Relaxed crystal structures

CuHfO3 (P63/mmc), relaxed in r2SCAN:
{"group": "P6_3/mmc", "cell": {"a": 3.214, "c": 14.531}, "sites": [["Cu", "2c", "1/3", "2/3", 0.25], ["Hf", "2a", 0, 0, 0], ["O", "2b", 0, 0, 0.25], ["O", "4f", "1/3", "2/3", 0.5662]]}

CuHfO3 (P-1), relaxed in r2SCAN:
{"group": "P-1", "cell": {"a": 5.243, "b": 7.123, "c": 6.246, "alpha": 44.05, "beta": 56.28, "gamma": 55.53}, "sites": [["Cu", "2i", 0.3628, 0.3195, 0.3538], ["Hf", "2i", 0.1691, 0.1636, 0.1311], ["O", "2i", 0.6004, 0.8451, 0.2488], ["O", "2i", 1.0897, 0.1086, 0.5466], ["O", "2i", 0.2794, 0.5089, 0.9539]]}

CuHfO3 (Cc), relaxed in r2SCAN:
{"group": "Cc", "cell": {"a": 9.17, "b": 5.187, "c": 5.844, "beta": 124.68}, "sites": [["Cu", "4a", 0, 0.2481, 0], ["Hf", "4a", 0.2014, 0.2475, 0.6057], ["O", "4a", 0.1014, 0.0342, 0.7793], ["O", "4a", 0.2533, 0.4085, 0.3111], ["O", "4a", 0.4452, 0.0846, 0.8314]]}

CuHfO3 (P21), relaxed in r2SCAN:
{"group": "P2_1", "cell": {"a": 3.242, "b": 4.809, "c": 14.975, "beta": 92.42}, "sites": [["Cu", "2a", 0.0015, 0, 0.4168], ["Cu", "2a", 0.4627, 0.9817, 0.5903], ["Hf", "2a", 0.2339, 0.8928, 0.9192], ["Hf", "2a", 0.2988, 0.9006, 0.2408], ["O", "2a", 0.1921, 0.2284, 0.6821], ["O", "2a", 0.2189, 0.5672, 0.8267], ["O", "2a", 0.253, 0.2038, 0.0152], ["O", "2a", 0.2696, 0.2571, 0.5042], ["O", "2a", 0.2795, 0.5704, 0.1481], ["O", "2a", 0.3124, 0.2036, 0.3337]]}

CuHfO3 (P21), relaxed in r2SCAN:
{"group": "P2_1", "cell": {"a": 3.242, "b": 4.796, "c": 59.617, "beta": 90.58}, "sites": [["Hf", "2a", 0.7538, 0.395, 0.0203], ["Hf", "2a", 0.2613, 0.895, 0.061], ["Hf", "2a", 0.7688, 0.395, 0.1017], ["Hf", "2a", 0.2763, 0.8951, 0.1424], ["Hf", "2a", 0.7839, 0.395, 0.1831], ["Hf", "2a", 0.2914, 0.8959, 0.2237], ["Hf", "2a", 0.7993, 0.3952, 0.2644], ["Hf", "2a", 0.3084, 0.9042, 0.3047], ["O", "2a", 0.2509, 0.1993, 0.0046], ["O", "2a", 0.2567, 0.5908, 0.0361], ["O", "2a", 0.7584, 0.0908, 0.0453], ["O", "2a", 0.7642, 0.6993, 0.0768], ["O", "2a", 0.2659, 0.1993, 0.086], ["O", "2a", 0.2717, 0.5906, 0.1174], ["O", "2a", 0.7734, 0.0905, 0.1266], ["O", "2a", 0.7793, 0.6997, 0.1581], ["O", "2a", 0.281, 0.1998, 0.1673], ["O", "2a", 0.2868, 0.5892, 0.1989], ["O", "2a", 0.7885, 0.0885, 0.2078], ["O", "2a", 0.7944, 0.7024, 0.2398], ["O", "2a", 0.296, 0.204, 0.2482], ["O", "2a", 0.3026, 0.5754, 0.2812], ["O", "2a", 0.8007, 0.0712, 0.2878], ["O", "2a", 0.8058, 0.7321, 0.3241], ["O", "2a", 0.3109, 0.2073, 0.328], ["O", "2a", 0.1891, 0.2856, 0.3698], ["O", "2a", 0.6761, 0.7767, 0.369], ["O", "2a", 0.2739, 0.3244, 0.4129], ["O", "2a", 0.7722, 0.8244, 0.4127], ["O", "2a", 0.2149, 0.3589, 0.4564], ["O", "2a", 0.7149, 0.8588, 0.4563], ["O", "2a", 0.25, 0.3729, 0.5], ["Cu", "2a", 0.9706, 0.0107, 0.3486], ["Cu", "2a", 0.5059, 0.496, 0.347], ["Cu", "2a", 0.98, 0.5544, 0.3911], ["Cu", "2a", 0.4761, 0.0515, 0.3912], ["Cu", "2a", 0.9921, 0.0922, 0.4346], ["Cu", "2a", 0.4925, 0.5921, 0.4346], ["Cu", "2a", 0.9852, 0.6168, 0.4782], ["Cu", "2a", 0.4852, 0.1167, 0.4782]]}

CuHfO3 (P-1), relaxed in r2SCAN:
{"group": "P-1", "cell": {"a": 7.281, "b": 5.296, "c": 23.313, "alpha": 86.51, "beta": 91.64, "gamma": 96.54}, "sites": [["Hf", "2i", 0.1585, 0.1801, 0.0362], ["Hf", "2i", 0.6575, 0.0548, 0.1913], ["Hf", "2i", 0.6324, 0.2691, 0.0282], ["Hf", "2i", 0.1322, 0.1488, 0.1833], ["Hf", "2i", 0.3404, 0.697, 0.1194], ["Hf", "2i", 0.8513, 0.5617, 0.2756], ["Hf", "2i", 0.8659, 0.6092, 0.127], ["Hf", "2i", 0.3678, 0.4777, 0.2837], ["O", "2i", 0.8804, 0.1387, 0.0162], ["O", "2i", 0.3785, 0.0101, 0.1737], ["O", "2i", 0.8023, 0.6192, 0.0405], ["O", "2i", 0.3116, 0.493, 0.1953], ["O", "2i", 0.4035, 0.9873, 0.0457], ["O", "2i", 0.904, 0.8604, 0.2026], ["O", "2i", 0.3967, 0.4848, 0.0479], ["O", "2i", 0.893, 0.3606, 0.2027], ["O", "2i", 0.6206, 0.7453, 0.1375], ["O", "2i", 0.1271, 0.6431, 0.2889], ["O", "2i", 0.6958, 0.2594, 0.1148], ["O", "2i", 0.1731, 0.1695, 0.2686], ["O", "2i", 0.0951, 0.8911, 0.1097], ["O", "2i", 0.6067, 0.7582, 0.2636], ["O", "2i", 0.1021, 0.3939, 0.1076], ["O", "2i", 0.6014, 0.2742, 0.2641], ["O", "2i", 0.4012, 0.7196, 0.3622], ["O", "2i", 0.3581, 0.229, 0.3644], ["O", "2i", 0.8392, 0.7809, 0.3519], ["O", "2i", 0.8458, 0.2892, 0.3527], ["O", "2i", 0.1161, 0.7467, 0.4434], ["O", "2i", 0.0937, 0.2417, 0.4547], ["O", "2i", 0.6472, 0.7553, 0.4541], ["O", "2i", 0.6239, 0.2533, 0.4594], ["Cu", "2i", 0.2385, 0.9375, 0.3247], ["Cu", "2i", 0.692, 0.0215, 0.3163], ["Cu", "2i", 0.5034, -0.0063, 0.4113], ["Cu", "2i", 0.9787, 0.0142, 0.4005], ["Cu", "2i", 0.2462, 0.4825, 0.4076], ["Cu", "2i", 0.7427, 0.5096, 0.4049], ["Cu", "2i", 0.2347, -0.0086, 0.496], ["Cu", "1g", 0, 0.5, 0.5], ["Cu", "1h", 0.5, 0.5, 0.5]]}

CuHfO3 (P-1), relaxed in r2SCAN:
{"group": "P-1", "cell": {"a": 6.827, "b": 7.276, "c": 19.898, "alpha": 96, "beta": 89.29, "gamma": 64.18}, "sites": [["Hf", "2i", 0.0535, 0.8868, 0.0739], ["Hf", "2i", 0.7369, 0.5617, 0.2358], ["Hf", "2i", 0.0898, 0.3519, 0.0954], ["Hf", "2i", 0.7502, 0.031, 0.2512], ["Hf", "2i", 0.6147, 0.7922, 0.084], ["Hf", "2i", 0.285, 0.4783, 0.2431], ["Hf", "2i", 0.5782, 0.3323, 0.0637], ["Hf", "2i", 0.2367, 0.0127, 0.2225], ["O", "2i", 0.3284, 0.2713, 0.0191], ["O", "2i", 1.0019, 0.9377, 0.1755], ["O", "2i", 0.965, 0.6492, 0.0774], ["O", "2i", 0.6286, 0.3361, 0.2336], ["O", "2i", 0.3351, 0.4255, 0.1404], ["O", "2i", 0.9798, 0.1197, 0.2903], ["O", "2i", 0.6992, 0.0331, 0.0804], ["O", "2i", 0.3804, 0.7234, 0.2571], ["O", "2i", 0.3818, 0.6677, 0.0432], ["O", "2i", 0.0526, 0.3516, 0.2013], ["O", "2i", 0.9499, 0.1797, 0.0376], ["O", "2i", 0.6181, 0.8496, 0.1948], ["O", "2i", 0.286, 0.0145, 0.1158], ["O", "2i", 0.9524, 0.7081, 0.269], ["O", "2i", 0.7197, 0.5002, 0.1227], ["O", "2i", 0.3883, 0.1807, 0.2731], ["O", "2i", 0.7251, 0.0275, 0.3611], ["O", "2i", 0.2549, 0.0227, 0.3788], ["O", "2i", 0.7521, 0.5383, 0.3451], ["O", "2i", 0.264, 0.5269, 0.3566], ["O", "2i", 0.0716, 0.8333, 0.4546], ["O", "2i", 0.5727, 0.8326, 0.4578], ["O", "2i", 0.6117, 0.3516, 0.4532], ["O", "2i", 0.107, 0.3574, 0.4535], ["Cu", "2i", 0.9928, 0.7796, 0.3635], ["Cu", "2i", 0.4881, 0.7759, 0.3665], ["Cu", "2i", 0.7832, 0.2726, 0.3674], ["Cu", "2i", 0.2636, 0.2691, 0.3661], ["Cu", "2i", 0.0913, 0.0941, 0.4603], ["Cu", "2i", 0.5807, 0.0962, 0.4522], ["Cu", "2i", 0.8384, 0.5908, 0.4502], ["Cu", "2i", 0.3359, 0.5857, 0.4511]]}

CuHfO3 (Pc), relaxed in r2SCAN:
{"group": "Pc", "cell": {"a": 4.952, "b": 34.246, "c": 5.181, "beta": 98.18}, "sites": [["Hf", "2a", 0.7214, 0.0449, 0.2883], ["Hf", "2a", 0.2774, 0.0321, 0.7094], ["Hf", "2a", 0.2783, 0.1219, 0.2083], ["Hf", "2a", 0.7206, 0.1093, 0.7875], ["Hf", "2a", 0.724, 0.199, 0.292], ["Hf", "2a", 0.274, 0.1863, 0.7093], ["Hf", "2a", 0.2812, 0.2737, 0.1931], ["Hf", "2a", 0.7121, 0.2651, 0.7755], ["O", "2a", 0.0837, 0.0168, 0.3213], ["O", "2a", 0.557, 0.0019, 0.0148], ["O", "2a", 0.9144, 0.0941, 0.177], ["O", "2a", 0.9144, 0.0602, 0.6767], ["O", "2a", 0.4412, 0.0788, 0.4825], ["O", "2a", 0.4419, 0.0752, 0.983], ["O", "2a", 0.0852, 0.1716, 0.3179], ["O", "2a", 0.0857, 0.1367, 0.8185], ["O", "2a", 0.5565, 0.1561, 0.0143], ["O", "2a", 0.5551, 0.152, 0.5125], ["O", "2a", 0.9049, 0.2519, 0.2011], ["O", "2a", 0.9047, 0.2123, 0.6864], ["O", "2a", 0.4376, 0.2325, 0.4794], ["O", "2a", 0.4443, 0.2291, 0.9867], ["O", "2a", 0.0836, 0.2849, 0.8086], ["O", "2a", 0.561, 0.3094, 0.0106], ["O", "2a", 0.5202, 0.3079, 0.4974], ["O", "2a", 0.0173, 0.3653, 0.5659], ["O", "2a", 0.0606, 0.3524, 0.0875], ["O", "2a", 0.5406, 0.4112, 0.5922], ["O", "2a", 0.5533, 0.3993, 0.0925], ["O", "2a", 0.0473, 0.459, 0.5971], ["O", "2a", 0.0515, 0.4466, 0.0971], ["O", "2a", 0.5497, 0.4937, 0.0982], ["Cu", "2a", 0.2871, 0.3358, 0.7783], ["Cu", "2a", 0.7883, 0.3343, 0.3009], ["Cu", "2a", 0.7954, 0.381, 0.8374], ["Cu", "2a", 0.2922, 0.3827, 0.3343], ["Cu", "2a", 0.2981, 0.4292, 0.8459], ["Cu", "2a", 0.8003, 0.4289, 0.3456], ["Cu", "2a", 0.8007, 0.4764, 0.8478], ["Cu", "2a", 0.2991, 0.4763, 0.3486]]}

CuHfO3 (P-1), relaxed in r2SCAN:
{"group": "P-1", "cell": {"a": 7.467, "b": 5.173, "c": 23.249, "alpha": 87.12, "beta": 89.4, "gamma": 96.24}, "sites": [["Hf", "2i", 0.1271, 0.251, 0.0261], ["Hf", "2i", 0.6298, 0.1254, 0.1843], ["Hf", "2i", 0.586, 0.2452, 0.0394], ["Hf", "2i", 0.0948, 0.1279, 0.1944], ["Hf", "2i", 0.3786, 0.6288, 0.1313], ["Hf", "2i", 0.9107, 0.5243, 0.2862], ["Hf", "2i", 0.9183, 0.6339, 0.1179], ["Hf", "2i", 0.4365, 0.5031, 0.2763], ["O", "2i", 0.3386, 0.0523, 0.0087], ["O", "2i", 0.8445, 0.9272, 0.1681], ["O", "2i", 0.9722, 0.9042, 0.0512], ["O", "2i", 0.4629, 0.7858, 0.2096], ["O", "2i", 0.3872, 0.5131, 0.0441], ["O", "2i", 0.8937, 0.3939, 0.2013], ["O", "2i", 0.8604, 0.4265, 0.0358], ["O", "2i", 0.371, 0.3037, 0.1928], ["O", "2i", 0.1664, 0.8308, 0.1453], ["O", "2i", 0.6797, 0.6961, 0.2901], ["O", "2i", 0.533, -0.0272, 0.106], ["O", "2i", 0.0705, 0.8476, 0.2609], ["O", "2i", 0.1179, 0.3651, 0.1132], ["O", "2i", 0.6249, 0.2272, 0.271], ["O", "2i", 0.6452, 0.4506, 0.1217], ["O", "2i", 0.1499, 0.3394, 0.2751], ["O", "2i", 0.3567, 0.7571, 0.3443], ["O", "2i", 0.3702, 0.2662, 0.36], ["O", "2i", 0.907, 0.7726, 0.3648], ["O", "2i", 0.8784, 0.2784, 0.363], ["O", "2i", 0.147, 0.7651, 0.4521], ["O", "2i", 0.1389, 0.2643, 0.4615], ["O", "2i", 0.613, 0.7538, 0.4442], ["O", "2i", 0.6062, 0.2471, 0.4541], ["Cu", "2i", 0.2185, 0.0271, 0.316], ["Cu", "2i", 0.7494, 0.9999, 0.3252], ["Cu", "2i", 0.4865, 0.003, 0.4002], ["Cu", "2i", 0.0158, 1.0252, 0.4118], ["Cu", "2i", 0.2561, 0.515, 0.4044], ["Cu", "2i", 0.7531, 0.5116, 0.4081], ["Cu", "2i", 0.2663, 0.0049, 0.5039], ["Cu", "1g", 0, 0.5, 0.5], ["Cu", "1h", 0.5, 0.5, 0.5]]}

CuHfO3 (P-1), relaxed in r2SCAN:
{"group": "P-1", "cell": {"a": 7.235, "b": 5.351, "c": 12.177, "alpha": 82.25, "beta": 75.56, "gamma": 96.87}, "sites": [["Hf", "2i", 0.1247, 0.1613, 0.0704], ["Hf", "2i", 0.6074, 0.2553, 0.0562], ["Hf", "2i", 0.2369, 0.622, 0.2408], ["Hf", "2i", 0.7459, 0.5338, 0.257], ["O", "2i", 0.8545, 0.1061, 0.0435], ["O", "2i", 0.7812, 0.5876, 0.079], ["O", "2i", 0.3594, 0.9622, 0.094], ["O", "2i", 0.3494, 0.4621, 0.0939], ["O", "2i", 0.5028, 0.7037, 0.2659], ["O", "2i", 0.559, 0.2389, 0.2279], ["O", "2i", 0.0052, 0.8196, 0.2154], ["O", "2i", 0.9958, 0.3362, 0.2163], ["O", "2i", 0.7081, 0.7458, 0.4117], ["O", "2i", 0.6581, 0.249, 0.42], ["O", "2i", 0.1486, 0.8051, 0.3947], ["O", "2i", 0.1524, 0.315, 0.3899], ["Cu", "2i", 0.5811, 0.9809, 0.3367], ["Cu", "2i", 0.0375, 0.0591, 0.3195], ["Cu", "2i", 0.7568, 0.972, 0.5145], ["Cu", "1g", 0, 0.5, 0.5], ["Cu", "1h", 0.5, 0.5, 0.5]]}

CuHfO3 (P21), relaxed in r2SCAN:
{"group": "P2_1", "cell": {"a": 5.357, "b": 3.447, "c": 24.112, "beta": 94.44}, "sites": [["Cu", "2a", 0.2182, 0, 0.3165], ["Cu", "2a", 0.2256, 0.5277, 0.4055], ["Cu", "2a", 0.25, 0.0239, 0.5002], ["Cu", "2a", 0.2733, 0.529, 0.5937], ["Hf", "2a", 0.0073, 0.3123, 0.8187], ["Hf", "2a", 0.2315, 0.315, 0.9736], ["Hf", "2a", 0.3021, 0.8349, 0.7147], ["Hf", "2a", 0.4558, 0.3138, 0.129], ["O", "2a", 0.0113, 0.265, 0.5473], ["O", "2a", 0.0254, 0.815, 0.9635], ["O", "2a", 0.0403, 0.7621, 0.6434], ["O", "2a", 0.0457, 0.3086, 0.7321], ["O", "2a", 0.1994, 0.3128, 0.1917], ["O", "2a", 0.25, 0.8135, 0.1186], ["O", "2a", 0.271, 0.3158, 0.8859], ["O", "2a", 0.2816, 0.8186, 0.803], ["O", "2a", 0.4696, 0.2894, 0.36], ["O", "2a", 0.4889, 0.8278, 0.2766], ["O", "2a", 0.4874, 0.7836, 0.4532], ["O", "2a", 0.4945, 0.3148, 0.0412]]}

CuHfO3 (P21), relaxed in r2SCAN:
{"group": "P2_1", "cell": {"a": 5.331, "b": 3.47, "c": 48.125, "beta": 94.79}, "sites": [["Hf", "2a", 0.7698, 0.8149, 0.0134], ["Hf", "2a", 0.4518, 0.3149, 0.0643], ["Hf", "2a", 0.9914, 0.8149, 0.0911], ["Hf", "2a", 0.6739, 0.315, 0.1421], ["Hf", "2a", 0.2134, 0.815, 0.1688], ["Hf", "2a", 0.898, 0.3137, 0.2199], ["Hf", "2a", 0.4371, 0.8123, 0.2463], ["Hf", "2a", 0.1408, 0.338, 0.2982], ["O", "2a", 0.9747, 0.3149, 0.0182], ["O", "2a", 0.4937, 0.3149, 0.0205], ["O", "2a", 0.7279, 0.8149, 0.0572], ["O", "2a", 0.2469, 0.8149, 0.0595], ["O", "2a", 0.1963, 0.3149, 0.0959], ["O", "2a", 0.7154, 0.315, 0.0983], ["O", "2a", 0.9497, 0.8149, 0.1349], ["O", "2a", 0.4689, 0.815, 0.1372], ["O", "2a", 0.4184, 0.315, 0.1736], ["O", "2a", 0.9378, 0.3149, 0.176], ["O", "2a", 0.1722, 0.8158, 0.2126], ["O", "2a", 0.6931, 0.8134, 0.2148], ["O", "2a", 0.6428, 0.3128, 0.2513], ["O", "2a", 0.1618, 0.3188, 0.254], ["O", "2a", 0.3982, 0.8074, 0.2896], ["O", "2a", 0.9333, 0.8304, 0.2939], ["O", "2a", 0.403, 0.2576, 0.3339], ["O", "2a", 0.9125, 0.2978, 0.3356], ["O", "2a", 0.4277, 0.7629, 0.382], ["O", "2a", 0.9249, 0.7919, 0.3824], ["O", "2a", 0.4497, 0.2708, 0.4293], ["O", "2a", 0.9537, 0.2818, 0.4293], ["O", "2a", 0.4855, 0.7731, 0.4764], ["O", "2a", 0.9816, 0.7793, 0.4764], ["Cu", "2a", 0.6631, -0.0028, 0.314], ["Cu", "2a", 0.666, 0.5271, 0.3584], ["Cu", "2a", 0.1668, 0.0312, 0.3588], ["Cu", "2a", 0.6874, 0.0276, 0.406], ["Cu", "2a", 0.1878, 0.5275, 0.4055], ["Cu", "2a", 0.7171, 0.5242, 0.4526], ["Cu", "2a", 0.2175, 0.0241, 0.4531], ["Cu", "2a", 0.7502, 0.0283, 0.5002]]}
